Relaxed point defects in TeZnSeMg (P3m1)

Each is one defect in a periodic cell, named by the atoms that it adds and removes. Nearby atoms may have rearranged, and its site needn't be the most stable one. Unless it was free, the lattice is the bulk crystal's, which may come from another functional.

One interstitial H atom (HMg21Se21Te21Zn21, charge -1), relaxed in r2SCAN:
85
Lattice="-10.6894 3.7029 0 2.1379 -11.1088 0 -4.2758 0 20.858" pbc="T T T"
Te -4.286 -7.412 0.036
Te 0.007 -7.418 0.044
Te -2.139 -3.698 0.041
Zn -2.146 -8.623 0.92
Zn -8.54 -4.934 0.911
Zn -4.272 -4.939 0.918
Zn -0.009 -4.943 0.916
Zn -6.415 -1.232 0.887
Zn -2.138 -1.222 0.908
Zn -8.561 2.469 0.909
Te -2.142 -8.642 3.592
Te -8.547 -4.94 3.584
Te -4.285 -4.933 3.59
Te 0.002 -4.929 3.588
Te -6.419 -1.242 3.564
Te -2.139 -1.232 3.579
Te -8.558 2.465 3.584
Zn -8.554 -7.414 4.482
Zn -4.284 -7.413 4.48
Zn 0.005 -7.411 4.471
Zn -6.419 -3.706 4.495
Zn -2.142 -3.704 4.476
Zn -8.541 -0.006 4.485
Zn -4.284 -0.017 4.469
Te -8.55 -7.405 7.15
Te -4.274 -7.409 7.149
Te -10.69 -3.703 7.142
Te -2.135 -3.703 7.144
Te -8.544 -0.002 7.15
Te -4.275 -0.004 7.134
Te -6.41 -3.705 7.157
Zn -6.415 -8.634 8.079
Zn -2.136 -8.639 8.071
Zn -8.556 -4.929 8.077
Zn -4.266 -4.934 8.076
Zn -10.691 -1.228 8.066
Zn -6.408 -1.228 8.079
Zn -2.14 -1.225 8.072
Se -6.42 -8.654 10.541
Se -2.149 -8.658 10.532
Se -8.566 -4.929 10.54
Se -4.263 -4.935 10.539
Se -10.692 -1.236 10.528
Se -6.394 -1.235 10.538
Se -2.149 -1.218 10.533
Mg -8.556 -7.406 11.311
Mg -4.278 -7.411 11.307
Mg -10.72 -3.703 11.318
Mg -6.412 -3.706 11.309
Mg -2.124 -3.682 11.317
Mg -8.541 -0.028 11.316
Mg -4.276 -0.002 11.38
Se -8.533 -7.396 13.866
Se -4.295 -7.398 13.861
Se -10.764 -3.697 13.877
Se -6.413 -3.723 13.864
Se -8.517 -0.067 13.875
Se -12.788 0.059 13.876
Se -4.273 0.001 13.953
Mg -6.411 -8.69 14.632
Mg -8.596 -4.912 14.631
Mg -4.236 -4.913 14.63
Mg -10.69 -1.232 14.701
Mg -2.2 -8.628 14.781
Mg -6.39 -1.289 14.783
Mg -12.788 2.516 14.779
Se -6.415 -8.862 17.156
Se -8.735 -4.822 17.157
Se -4.085 -4.842 17.156
Se -2.371 -8.592 17.332
Se -6.331 -1.459 17.334
Se -10.689 -1.232 17.265
Se -12.671 2.646 17.33
Mg -10.88 -3.703 18.006
Mg -8.45 -0.169 18.011
Mg -4.272 0.001 17.992
Mg -12.736 0.164 18.009
Mg -8.14 -7.162 18.102
Mg -4.697 -7.179 18.108
Mg -6.403 -4.187 18.106
H -6.418 -6.173 18.511
Te -10.687 -3.707 20.848
Te -12.833 -0.002 20.851
Te -8.547 0.003 20.852
Te -4.275 0 20.854
